Relaxed structures from a DFT study of Sb on Ga's site at the antiphase boundary on (110) in GaAs (F-43m); after sliding sideways from the ideal structure

They can include metastable forms, forms that only their symmetry keeps from distorting, and reference structures, such as a clean host or a free molecule. Many lattices were held, and may come from another functional. Learned potentials proposed many of the starting structures, and made any amorphous part.

A periodic cell with the fault and a point defect at one site (108 As, 107 Ga and 1 Sb atoms), relaxed in r2SCAN:
216
Lattice="0 11.3437 0 -12.0318 0 0 0 0 36.1827" pbc="T T T"
As -11.954 9.966 0.7
Ga -2.006 3.092 0.888
As -12.001 4.432 0.938
As -4.041 4.448 0.929
Ga -9.92 8.623 0.932
Ga -2.007 8.62 0.88
As -3.986 10.105 0.947
Ga -6.038 3.008 0.962
As -8.047 4.408 0.951
Ga -5.996 8.689 0.958
As -7.994 10.114 0.96
Ga -10.035 2.936 1.054
Ga -8.164 0.226 2.948
Ga -4.107 0.215 2.948
Ga -8.006 5.831 2.946
Ga -0.007 5.837 2.946
Ga -4 5.853 2.945
As -10.284 1.434 2.98
As -6.119 1.596 2.975
As -2.195 1.812 2.975
As -10.016 7.248 2.973
As -6.007 7.267 2.973
As -1.99 7.275 2.969
Sb -0.918 10.858 2.952
Ga -10.029 2.965 4.882
As -8.044 4.43 4.95
As -7.99 10.128 4.939
Ga -6.039 3.031 4.975
As -12.002 4.448 4.959
As -4.041 4.464 4.967
Ga -9.916 8.64 5.007
Ga -2.001 8.642 5.049
Ga -5.992 8.712 4.976
As -3.981 10.121 4.95
Ga -2.008 3.115 5.051
As -11.947 9.983 5.208
As -10.007 1.532 6.943
As -6.019 1.504 6.947
As -2.011 1.515 6.96
As -10.006 7.141 6.978
As -2.025 7.119 6.999
As -6.025 7.186 6.95
Ga -8.026 0.043 7.053
Ga -4.017 0.046 7.055
Ga -12.02 5.702 7.066
Ga -8.005 5.689 7.061
Ga -4.052 5.706 7.084
Ga -12.006 0.115 7.163
Ga -4.007 9.889 8.949
Ga -12.017 4.209 8.959
Ga -8 4.208 8.962
Ga -4.023 4.201 8.965
Ga -12.03 9.881 8.988
Ga -8.016 9.895 8.95
As -6.013 2.736 9.068
As -10.009 2.762 9.063
As -2.002 2.766 9.067
As -10.017 8.433 9.059
As -6.016 8.436 9.059
As -2.006 8.428 9.068
Ga -10.019 1.238 11.026
Ga -6.012 1.224 11.032
Ga -2.001 1.236 11.028
Ga -10.02 6.912 11.026
Ga -6.01 6.914 11.025
Ga -1.999 6.91 11.034
As -12.025 5.501 11.05
As -8.013 5.503 11.051
As -4.006 5.501 11.052
As -12.026 11.171 11.076
As -8.02 11.165 11.054
As -4.003 11.165 11.052
As -10.02 2.679 13.025
As -6.01 2.677 13.023
As -2 2.68 13.025
As -10.02 8.346 13.029
As -1.998 8.348 13.033
As -6.009 8.35 13.026
Ga -12.025 4.096 13.051
Ga -8.015 4.096 13.05
Ga -4.006 4.095 13.052
Ga -12.024 9.764 13.069
Ga -8.016 9.763 13.055
Ga -4.003 9.764 13.054
Ga -10.019 1.259 15.037
Ga -6.009 1.259 15.035
Ga -1.998 1.259 15.037
As -12.025 5.512 15.05
As -8.013 5.512 15.049
As -4.004 5.512 15.05
Ga -10.019 6.927 15.039
Ga -6.009 6.929 15.037
Ga -1.998 6.928 15.041
As -8.014 11.185 15.049
As -4.003 11.186 15.048
As -12.024 11.187 15.058
As -10.017 2.677 17.046
As -6.008 2.676 17.045
As -1.997 2.677 17.046
Ga -12.023 4.093 17.046
Ga -8.013 4.094 17.046
Ga -4.003 4.093 17.046
As -10.018 8.348 17.047
As -6.008 8.349 17.045
As -1.997 8.348 17.048
Ga -8.014 9.766 17.046
Ga -4.002 9.766 17.045
Ga -12.024 9.766 17.051
As -12.023 5.513 19.042
As -8.012 5.514 19.043
As -4.003 5.513 19.042
As -12.023 11.186 19.044
As -8.013 11.185 19.043
As -4.003 11.185 19.042
Ga -10.018 1.258 19.055
Ga -6.008 1.258 19.054
Ga -1.998 1.258 19.055
Ga -10.018 6.93 19.055
Ga -6.008 6.931 19.054
Ga -1.997 6.929 19.056
Ga -12.024 4.095 21.038
Ga -8.014 4.095 21.038
Ga -4.004 4.095 21.038
Ga -12.024 9.766 21.038
Ga -8.014 9.766 21.039
Ga -4.003 9.766 21.038
As -10.019 2.679 21.065
As -6.009 2.678 21.065
As -1.998 2.679 21.065
As -10.019 8.35 21.066
As -6.009 8.35 21.065
As -1.998 8.35 21.065
As -12.025 5.499 23.038
As -8.015 5.499 23.038
As -4.005 5.499 23.038
As -12.025 11.172 23.035
As -8.016 11.17 23.038
As -4.004 11.171 23.038
Ga -10.02 1.238 23.063
Ga -6.01 1.236 23.063
Ga -2 1.238 23.063
Ga -10.02 6.909 23.064
Ga -6.01 6.909 23.063
Ga -1.999 6.909 23.062
As -10.021 2.76 25.028
As -6.011 2.758 25.027
As -2.001 2.759 25.027
As -10.021 8.431 25.027
As -6.011 8.432 25.028
As -2.001 8.431 25.025
Ga -12.027 4.213 25.133
Ga -8.015 4.214 25.134
Ga -4.007 4.214 25.133
Ga -12.027 9.886 25.129
Ga -8.016 9.887 25.135
Ga -4.006 9.887 25.134
Ga -12.028 0.047 27.014
Ga -8.018 0.045 27.024
Ga -4.007 0.045 27.023
Ga -12.029 5.714 27.023
Ga -8.017 5.715 27.023
Ga -4.009 5.716 27.021
As -10.023 1.501 27.13
As -6.013 1.5 27.129
As -2.002 1.5 27.129
As -10.023 7.169 27.128
As -6.013 7.172 27.129
As -2.002 7.169 27.125
Ga -10.023 3.022 29.097
Ga -6.014 3.02 29.095
Ga -2.004 3.022 29.094
As -12.03 4.432 29.12
As -8.018 4.432 29.12
As -4.01 4.432 29.117
Ga -10.023 8.69 29.091
Ga -6.012 8.693 29.095
Ga -2.003 8.691 29.087
As -12.028 10.099 29.102
As -8.019 10.101 29.118
As -4.006 10.102 29.118
Ga -12.03 0.164 31.094
Ga -8.023 0.162 31.117
Ga -4.008 0.159 31.12
As -10.025 1.581 31.094
As -6.015 1.571 31.088
As -2.005 1.58 31.091
Ga -12.029 5.836 31.121
Ga -8.016 5.837 31.121
Ga -4.011 5.835 31.118
As -10.023 7.252 31.093
As -6.013 7.256 31.096
As -2.004 7.251 31.084
Ga -10.014 3.003 33.108
Ga -6.016 2.982 33.101
Ga -2.003 3.003 33.102
As -12.024 4.412 33.114
As -8.008 4.411 33.11
As -4.02 4.403 33.105
Ga -10.019 8.677 33.102
Ga -6.02 8.675 33.11
Ga -2.01 8.67 33.093
As -8.02 10.097 33.119
As -4.011 10.091 33.123
As -0.001 10.088 33.084
Ga -12.003 0.221 35.033
Ga -8.024 0.163 35.125
Ga -4.018 0.166 35.124
As -10.005 1.614 35.135
As -6.018 1.587 35.128
As -2.008 1.59 35.119
Ga -12.022 5.829 35.112
Ga -8.016 5.809 35.121
Ga -4.048 5.829 35.093
As -10.009 7.233 35.095
As -2.026 7.205 35.067
As -6.031 7.265 35.124

A periodic cell with the fault and a point defect at one site (108 As, 107 Ga and 1 Sb atoms), relaxed in r2SCAN:
216
Lattice="0 11.3437 0 -12.0318 0 0 0 0 36.1827" pbc="T T T"
As 0 9.925 0.684
Ga -10.002 3.058 0.909
Ga -2.026 3.056 0.91
As -12.03 4.438 0.938
As -4.034 4.45 0.922
As -7.994 4.451 0.921
Ga -9.991 8.619 0.912
Ga -2.04 8.618 0.912
As -8.027 10.093 0.941
As -4.003 10.093 0.94
Ga -6.015 2.998 0.955
Ga -6.015 8.679 0.953
Ga -7.995 0.159 2.95
Ga -4.032 0.158 2.95
Ga -12.03 5.844 2.948
Ga -8.017 5.843 2.946
Ga -4.011 5.842 2.946
Sb -12.026 0.121 2.967
As -6.013 1.577 2.975
As -9.837 1.759 2.971
As -2.185 1.753 2.972
As -10.025 7.26 2.975
As -6.014 7.267 2.974
As -2.003 7.26 2.975
Ga -6.013 3.016 4.984
Ga -9.995 3.082 5.024
Ga -2.03 3.08 5.023
As -12.029 4.449 4.96
As -7.99 4.468 4.977
As -4.036 4.467 4.976
Ga -9.991 8.629 5.035
Ga -2.039 8.628 5.035
Ga -6.015 8.702 4.984
As -8.031 10.105 4.961
As -3.998 10.104 4.961
As 0 9.921 5.251
As -10.021 1.512 6.96
As -6.014 1.495 6.955
As -2.008 1.512 6.961
As -9.995 7.122 6.994
As -2.034 7.122 6.994
As -6.014 7.199 6.974
Ga -8.022 0.043 7.063
Ga -4.006 0.043 7.063
Ga -12.03 5.707 7.073
Ga -7.975 5.704 7.098
Ga -4.053 5.703 7.097
Ga -12.03 0.077 7.178
Ga -8 4.193 8.973
Ga -4.03 4.193 8.973
Ga 0.001 4.206 8.962
Ga -12.03 9.887 9.017
Ga -8.024 9.893 8.962
Ga -4.005 9.893 8.962
As -6.015 2.723 9.079
As -10.021 2.758 9.073
As -2.009 2.758 9.073
As -10.022 8.428 9.067
As -2.007 8.429 9.067
As -6.015 8.451 9.079
Ga -10.028 1.235 11.041
Ga -6.015 1.215 11.043
Ga -2.002 1.235 11.041
Ga -10.025 6.908 11.034
Ga -6.015 6.913 11.033
Ga -2.005 6.909 11.034
As -8.018 5.498 11.057
As -4.012 5.499 11.057
As 0.001 5.499 11.054
As -8.028 11.164 11.064
As -4.002 11.164 11.063
As 0.001 11.166 11.106
As -10.026 2.681 13.034
As -6.015 2.675 13.029
As -2.005 2.681 13.033
As -10.028 8.342 13.038
As -6.015 8.348 13.034
As -2.003 8.343 13.038
Ga -8.019 4.095 13.058
Ga -4.012 4.095 13.058
Ga 0 4.097 13.057
Ga -8.025 9.759 13.061
Ga -4.007 9.759 13.061
Ga 0 9.76 13.092
Ga -10.026 1.259 15.044
Ga -6.016 1.256 15.04
Ga -2.006 1.259 15.044
Ga -10.025 6.925 15.047
Ga -6.016 6.928 15.043
Ga -2.007 6.925 15.047
As -8.019 5.51 15.056
As -4.012 5.51 15.056
As 0 5.511 15.056
As -8.022 11.184 15.053
As -4.01 11.184 15.053
As 0 11.188 15.074
As -6.017 2.674 17.05
As -6.016 8.349 17.049
Ga -8.022 9.765 17.05
Ga -4.011 9.766 17.05
As -10.026 2.677 17.052
As -2.007 2.677 17.052
Ga -8.02 4.092 17.052
Ga -4.013 4.092 17.052
Ga -0.001 4.092 17.051
As -10.027 8.348 17.052
As -2.006 8.348 17.052
Ga -0.001 9.765 17.061
As -8.021 5.514 19.046
As -4.013 5.514 19.046
As -0.001 5.514 19.045
As -8.023 11.185 19.046
As -4.012 11.185 19.046
Ga -10.027 1.258 19.059
Ga -6.017 1.256 19.057
Ga -2.007 1.258 19.059
Ga -10.027 6.929 19.058
Ga -6.017 6.931 19.056
Ga -2.007 6.929 19.058
As -0.001 11.187 19.051
Ga -8.022 4.095 21.04
Ga -4.013 4.095 21.04
Ga -0.002 4.095 21.04
Ga -8.023 9.766 21.04
Ga -4.012 9.766 21.04
Ga -0.002 9.766 21.04
As -10.028 2.68 21.067
As -6.018 2.677 21.067
As -2.008 2.68 21.067
As -10.028 8.35 21.067
As -2.007 8.35 21.067
As -6.018 8.35 21.067
As -8.022 5.499 23.038
As -4.013 5.5 23.038
As -0.002 5.5 23.039
As -8.024 11.171 23.038
As -4.012 11.171 23.038
As -0.002 11.173 23.033
Ga -10.028 1.238 23.063
Ga -6.018 1.236 23.063
Ga -2.008 1.238 23.063
Ga -10.028 6.909 23.063
Ga -6.018 6.91 23.063
Ga -2.008 6.909 23.063
As -10.027 2.76 25.025
As -6.017 2.757 25.026
As -2.008 2.76 25.025
As -10.027 8.431 25.025
As -6.018 8.433 25.026
As -2.007 8.431 25.025
Ga -8.021 4.213 25.132
Ga -4.014 4.213 25.132
Ga -0.002 4.213 25.133
Ga -8.023 9.887 25.134
Ga -4.012 9.887 25.133
Ga -0.002 9.886 25.123
Ga -8.024 0.045 27.022
Ga -4.011 0.044 27.022
Ga -0.001 0.047 27.004
Ga -8.02 5.716 27.018
Ga -4.014 5.716 27.018
Ga -0.001 5.715 27.02
As -10.028 1.501 27.126
As -6.017 1.498 27.128
As -2.006 1.501 27.126
As -10.027 7.168 27.124
As -6.017 7.172 27.126
As -2.008 7.168 27.124
Ga -10.026 3.026 29.089
Ga -6.017 3.021 29.09
Ga -2.008 3.026 29.089
As -8.02 4.433 29.114
As -4.014 4.433 29.113
As -0.001 4.434 29.117
Ga -10.027 8.688 29.087
Ga -6.017 8.692 29.091
Ga -2.006 8.688 29.086
As -8.024 10.099 29.115
As -4.009 10.099 29.115
As -0.001 10.097 29.088
Ga -8.027 0.163 31.112
Ga -4.006 0.163 31.111
Ga 0 0.164 31.073
As -10.028 1.583 31.083
As -6.016 1.568 31.08
As -2.005 1.583 31.083
Ga -8.019 5.834 31.115
Ga -4.014 5.834 31.115
Ga 0 5.836 31.119
As -10.025 7.251 31.089
As -6.016 7.255 31.091
As -2.008 7.251 31.088
Ga -10.024 3 33.098
Ga -6.016 2.979 33.09
Ga -2.008 2.999 33.098
As -8.01 4.403 33.102
As -4.022 4.402 33.102
As 0 4.413 33.115
Ga -10.025 8.675 33.097
Ga -6.016 8.69 33.093
Ga -2.007 8.675 33.097
As -8.025 10.098 33.115
As -4.006 10.099 33.114
As 0 10.092 33.058
Ga 0.001 0.172 35.035
Ga -8.019 0.165 35.119
Ga -4.011 0.165 35.119
As -10.024 1.587 35.116
As -6.015 1.583 35.121
As -2.007 1.587 35.116
Ga -7.988 5.834 35.086
Ga -4.042 5.833 35.086
Ga 0.001 5.84 35.108
As -10.002 7.223 35.086
As -2.029 7.223 35.085
As -6.015 7.284 35.103

A periodic cell with the fault and a point defect at one site (108 As, 107 Ga and 1 Sb atoms), relaxed in r2SCAN:
216
Lattice="0 11.3437 0 -12.0318 0 0 0 0 36.1827" pbc="T T T"
Ga -5.956 2.933 1.004
Ga -2.068 2.934 1.004
As -4.012 4.419 0.959
As -7.799 4.541 1.027
As -0.226 4.542 1.027
Ga -10.029 8.672 0.965
Ga -6.012 8.677 0.99
Ga -2.013 8.678 0.99
As -8.019 10.08 1.004
As -4.012 10.098 0.976
As -0.006 10.081 1.003
As -10.03 1.727 2.788
Ga -11.933 0.223 2.981
Ga -8.126 0.224 2.981
Ga -4.013 0.156 2.988
As -6.032 1.547 3.014
As -1.993 1.548 3.014
Ga -4.013 5.823 2.979
As -10.028 7.267 2.999
As -5.999 7.268 3.01
As -2.028 7.269 3.01
Ga -8.012 5.876 3.071
Ga -0.013 5.878 3.071
Ga -10.03 2.939 4.908
Ga -6.02 3.02 4.993
Ga -2.007 3.021 4.992
As -12.016 4.404 4.998
As -8.042 4.403 4.998
As -4.014 4.424 4.975
Ga -10.029 8.705 5.01
Ga -6.021 8.711 5.009
Ga -2.006 8.711 5.01
As -12.03 10.114 4.959
As -8.028 10.114 4.959
As -4.014 10.108 4.99
As -10.028 1.499 6.944
As -6.023 1.498 6.962
As -2.001 1.498 6.961
As -10.028 7.165 6.964
As -6.023 7.167 6.961
As -2.002 7.167 6.96
Ga -12.025 0.04 7.063
Ga -8.032 0.041 7.063
Ga -4.012 0.055 7.079
Ga -12.029 5.707 7.079
Ga -8.027 5.707 7.079
Ga -4.012 5.719 7.067
Ga -12.028 4.206 8.967
Ga -8.025 4.207 8.967
Ga -4.011 4.212 8.955
Ga -8.021 9.884 8.953
Ga -4.011 9.883 8.958
Ga -0.002 9.884 8.954
As -10.026 2.749 9.057
As -6.017 2.756 9.064
As -2.005 2.757 9.063
As -10.027 8.428 9.064
As -6.017 8.427 9.063
As -2.006 8.427 9.062
Ga -10.025 1.233 11.024
Ga -6.015 1.233 11.028
Ga -2.004 1.234 11.027
Ga -10.026 6.906 11.028
Ga -6.015 6.905 11.027
Ga -2.005 6.905 11.027
As -8.021 5.496 11.059
As -4.01 5.495 11.052
As 0.001 5.495 11.058
As -8.02 11.166 11.052
As -4.009 11.167 11.054
As 0 11.167 11.051
As -10.025 2.673 13.025
As -6.014 2.674 13.027
As -2.004 2.674 13.027
As -10.025 8.347 13.027
As -6.014 8.346 13.027
As -2.004 8.345 13.026
Ga -12.03 4.09 13.055
Ga -8.02 4.09 13.056
Ga -4.009 4.09 13.053
Ga -8.019 9.762 13.052
Ga -4.009 9.763 13.054
Ga 0.001 9.763 13.051
Ga -10.025 1.253 15.035
Ga -6.014 1.253 15.037
Ga -2.003 1.254 15.037
Ga -10.025 6.926 15.037
Ga -6.014 6.925 15.037
Ga -2.003 6.926 15.037
As -12.03 11.18 15.049
As -8.02 11.181 15.05
As -12.03 5.509 15.052
As -8.02 5.509 15.052
As -4.008 5.509 15.05
As -4.009 11.181 15.051
As -10.025 2.671 17.045
As -6.015 2.672 17.047
As -2.004 2.671 17.048
Ga -12.03 4.089 17.047
Ga -8.021 4.089 17.047
Ga -4.009 4.088 17.046
As -10.026 8.343 17.048
As -6.014 8.344 17.046
As -2.004 8.343 17.047
Ga -8.021 9.76 17.046
Ga -4.009 9.761 17.047
Ga 0.001 9.761 17.045
As -8.02 5.508 19.045
As -4.01 5.508 19.044
As 0 5.508 19.045
As -8.021 11.179 19.043
As -4.01 11.181 19.044
As 0 11.179 19.043
Ga -10.026 1.252 19.052
Ga -6.016 1.253 19.054
Ga -2.004 1.252 19.056
Ga -10.026 6.924 19.055
Ga -6.015 6.925 19.053
Ga -2.005 6.924 19.055
Ga -8.021 4.089 21.039
Ga -4.011 4.089 21.04
Ga 0 4.089 21.04
Ga -8.021 9.76 21.038
Ga -4.011 9.761 21.039
Ga 0.001 9.759 21.038
As -10.026 2.673 21.062
As -6.016 2.672 21.067
As -2.005 2.672 21.068
As -10.026 8.343 21.067
As -6.015 8.344 21.066
As -2.006 8.344 21.066
As -8.021 5.493 23.041
As -4.011 5.492 23.041
As -0.001 5.494 23.04
As -8.022 11.163 23.039
As -4.011 11.166 23.04
As 0 11.163 23.039
Ga -10.027 1.23 23.055
Ga -6.018 1.23 23.064
Ga -2.005 1.23 23.064
Ga -10.026 6.903 23.066
Ga -6.016 6.903 23.063
Ga -2.006 6.903 23.063
As -10.027 2.753 25.015
As -6.018 2.75 25.031
As -2.005 2.751 25.031
As -10.027 8.424 25.032
As -6.015 8.424 25.028
As -2.007 8.424 25.028
Ga -8.022 4.207 25.136
Ga -4.012 4.205 25.136
Ga 0 4.207 25.135
Ga -8.021 9.878 25.135
Ga -4.011 9.881 25.135
Ga -0.001 9.878 25.134
Ga -8.021 0.033 27.025
Ga -4.011 0.035 27.027
Ga -0.002 0.032 27.024
Ga -8.021 5.71 27.025
Ga -4.011 5.705 27.025
Ga -0.001 5.711 27.025
As -10.027 1.49 27.111
As -6.018 1.49 27.133
As -2.005 1.49 27.133
As -10.027 7.164 27.134
As -6.014 7.162 27.128
As -2.008 7.162 27.128
Ga -10.027 3.017 29.056
Ga -6.021 3.013 29.096
Ga -2 3.014 29.096
As -12.03 4.427 29.122
As -8.023 4.426 29.122
As -4.011 4.416 29.12
Ga -10.026 8.677 29.107
Ga -6.012 8.677 29.096
Ga -2.01 8.678 29.095
As -8.018 10.084 29.12
As -4.011 10.095 29.125
As -0.004 10.084 29.12
As -10.026 1.551 31.023
Ga -8.016 0.146 31.116
Ga -0.006 0.147 31.116
Ga -4.011 0.174 31.114
As -6.021 1.578 31.099
As -2.001 1.579 31.098
Ga -8.019 5.816 31.136
Ga -4.011 5.812 31.124
Ga -0.003 5.818 31.135
As -10.026 7.235 31.11
As -6.01 7.232 31.093
As -2.012 7.233 31.092
Ga -10.027 2.946 33.033
Ga -6.017 2.992 33.116
Ga -2.006 2.994 33.115
As -8.022 4.403 33.144
As -4.012 4.409 33.136
As 0 4.404 33.143
Ga -10.028 8.651 33.128
Ga -5.987 8.674 33.083
Ga -2.035 8.675 33.083
As -8.009 10.057 33.109
As -4.011 10.116 33.112
As -0.014 10.058 33.109
As -10.026 1.353 34.958
Ga -7.949 0.064 35.148
Ga -0.073 0.066 35.148
Ga -4.011 0.151 35.143
As -6.015 1.572 35.135
As -2.008 1.574 35.135
Ga -4.012 5.834 35.131
Ga -7.95 5.891 35.124
Ga -0.074 5.891 35.123
As -10.028 7.241 35.148
As -5.97 7.309 35.118
As -2.054 7.31 35.118
Sb -10.028 3.682 36.158

A periodic cell with the fault and a point defect at one site (108 As, 107 Ga and 1 Sb atoms), relaxed in r2SCAN:
216
Lattice="0 11.3437 0 -12.0318 0 0 0 0 36.1827" pbc="T T T"
As -4.012 4.413 0.946
As -7.903 4.547 0.933
As -0.123 4.551 0.932
As -4.012 10.101 0.948
Sb -10.03 2.876 1.016
Ga -6.002 2.989 0.962
Ga -2.021 2.99 0.962
Ga -10.027 8.686 0.963
Ga -6.022 8.686 0.96
Ga -2.001 8.687 0.959
As -12.024 10.114 0.954
As -8.03 10.114 0.953
Ga -4.011 5.831 2.95
Ga -7.986 0.099 3.028
Ga -0.035 0.099 3.029
Ga -4.01 0.163 2.96
As -6.024 1.579 2.989
As -1.998 1.579 2.988
Ga -8.009 5.878 2.987
Ga -0.015 5.879 2.987
As -10.027 7.272 2.983
As -5.998 7.273 2.987
As -2.025 7.274 2.987
As -10.026 1.356 3.403
Ga -6.013 3.019 4.994
Ga -2.009 3.019 4.994
As -8.014 4.441 4.969
As -4.011 4.434 4.961
As -0.009 4.442 4.968
Ga -10.028 8.688 5.008
Ga -5.985 8.657 5.029
Ga -2.038 8.658 5.029
As -7.984 10.043 5.012
As -0.039 10.044 5.013
As -4.011 10.108 4.974
Ga -10.027 3.054 5.109
As -10.028 1.517 7.016
As -6.019 1.498 6.963
As -2.004 1.499 6.962
As -6.002 7.139 6.988
As -2.021 7.139 6.988
As -10.027 7.159 6.967
Ga -12.028 0.047 7.071
Ga -8.028 0.048 7.07
Ga -4.011 0.046 7.069
Ga -8.021 5.703 7.083
Ga -4.011 5.676 7.088
Ga -0.001 5.704 7.083
Ga -12.021 4.201 8.977
Ga -8.034 4.201 8.978
Ga -4.012 4.184 8.973
Ga -12.031 9.886 8.961
Ga -8.024 9.887 8.96
Ga -4.012 9.884 8.958
As -10.027 2.747 9.141
As -6.025 2.748 9.072
As -1.998 2.748 9.072
As -10.027 8.427 9.065
As -6.016 8.429 9.07
As -2.008 8.428 9.07
Ga -6.02 1.227 11.034
Ga -2.002 1.226 11.034
Ga -10.027 6.908 11.034
Ga -6.014 6.91 11.036
Ga -2.008 6.91 11.036
Ga -10.027 1.23 11.079
As -8.019 5.503 11.061
As -4.011 5.496 11.053
As -0.003 5.502 11.06
As -12.03 11.16 11.065
As -8.024 11.161 11.065
As -4.011 11.166 11.056
As -6.017 2.677 13.026
As -2.005 2.677 13.026
As -10.027 8.347 13.032
As -6.013 8.348 13.035
As -2.008 8.347 13.035
As -10.026 2.68 13.058
Ga -8.021 4.095 13.059
Ga -4.011 4.093 13.054
Ga -0.001 4.095 13.058
Ga -8.02 9.76 13.062
Ga -4.01 9.766 13.058
Ga -0.002 9.759 13.062
Ga -6.016 1.259 15.038
Ga -2.004 1.259 15.038
Ga -10.027 6.928 15.041
Ga -6.014 6.928 15.042
Ga -2.007 6.928 15.043
Ga -10.026 1.258 15.057
As -8.02 5.515 15.053
As -4.01 5.51 15.051
As -0.001 5.514 15.053
As -8.021 11.185 15.053
As -4.01 11.189 15.05
As 0 11.185 15.053
As -6.016 2.679 17.045
As -2.004 2.678 17.046
Ga -8.021 4.096 17.048
Ga -4.01 4.094 17.047
Ga 0 4.096 17.048
As -10.026 8.351 17.047
As -6.014 8.351 17.047
As -2.006 8.351 17.048
Ga -8.02 9.767 17.047
Ga -4.01 9.769 17.046
Ga -0.001 9.767 17.047
As -10.026 2.681 17.056
As -8.02 5.519 19.041
As -4.01 5.516 19.041
As 0 5.519 19.041
As -8.021 11.188 19.042
As -4.01 11.19 19.041
As 0 11.188 19.041
Ga -10.026 1.26 19.056
Ga -6.016 1.26 19.052
Ga -2.005 1.26 19.053
Ga -10.026 6.933 19.054
Ga -6.014 6.933 19.052
Ga -2.006 6.933 19.054
Ga -8.02 4.099 21.034
Ga -4.011 4.097 21.035
Ga 0 4.099 21.033
Ga -8.02 9.769 21.035
Ga -4.011 9.771 21.035
Ga -0.001 9.77 21.034
As -10.026 2.684 21.057
As -6.016 2.682 21.061
As -2.005 2.683 21.062
As -10.026 8.355 21.062
As -6.014 8.354 21.061
As -2.007 8.355 21.062
Ga -10.026 1.241 23.046
As -8.02 5.505 23.031
As -4.01 5.502 23.033
As -0.001 5.506 23.031
As -8.021 11.175 23.032
As -4.01 11.177 23.033
As 0 11.175 23.032
Ga -6.016 1.241 23.057
Ga -2.004 1.242 23.058
Ga -10.026 6.913 23.057
Ga -6.014 6.913 23.055
Ga -2.007 6.913 23.056
As -10.027 2.766 24.997
As -6.017 2.764 25.021
As -2.004 2.764 25.022
As -10.026 8.436 25.02
As -6.014 8.435 25.017
As -2.008 8.436 25.018
Ga -8.022 4.219 25.123
Ga -4.011 4.217 25.128
Ga 0.001 4.22 25.123
Ga -8.02 9.888 25.125
Ga -4.011 9.891 25.126
Ga -0.001 9.887 25.125
Ga -8.021 0.046 27.012
Ga -4.011 0.049 27.015
Ga -0.001 0.045 27.012
Ga -8.02 5.724 27.011
Ga -4.011 5.72 27.015
Ga -0.001 5.724 27.011
As -10.027 1.504 27.091
As -6.018 1.501 27.121
As -2.004 1.501 27.121
As -10.027 7.177 27.122
As -6.014 7.176 27.118
As -2.007 7.176 27.118
Ga -10.027 3.028 29.032
Ga -6.021 3.024 29.082
Ga -2.002 3.024 29.082
As -8.022 4.438 29.103
As -4.011 4.424 29.105
As 0 4.438 29.103
Ga -10.027 8.699 29.087
Ga -6.012 8.697 29.081
Ga -2.009 8.697 29.082
As -8.018 10.106 29.109
As -4.011 10.112 29.113
As -0.003 10.106 29.109
As -10.027 1.582 31.008
Ga -8.02 0.168 31.107
Ga -4.011 0.181 31.109
Ga -0.003 0.169 31.107
As -6.02 1.592 31.087
As -2.003 1.592 31.088
Ga -8.017 5.843 31.103
Ga -4.011 5.821 31.104
Ga -0.006 5.844 31.103
As -6.005 7.247 31.073
As -2.018 7.247 31.074
As -10.027 7.254 31.085
Ga -10.027 3.024 32.979
Ga -6.015 3.004 33.104
Ga -2.008 3.006 33.105
As -8.018 4.427 33.103
As -4.012 4.424 33.122
As -0.005 4.428 33.103
Ga -10.027 8.678 33.093
Ga -5.991 8.671 33.077
Ga -2.032 8.672 33.077
As -8.003 10.065 33.089
As -4.012 10.115 33.107
As -0.02 10.066 33.089
As -10.027 1.471 34.84
Ga -8 0.129 35.081
Ga -0.023 0.129 35.081
Ga -4.011 0.17 35.125
As -6.023 1.586 35.12
As -2 1.587 35.12
Ga -4.012 5.84 35.126
Ga -8.011 5.886 35.074
Ga -0.013 5.888 35.073
As -10.027 7.28 35.119
As -6.002 7.284 35.11
As -2.023 7.286 35.109
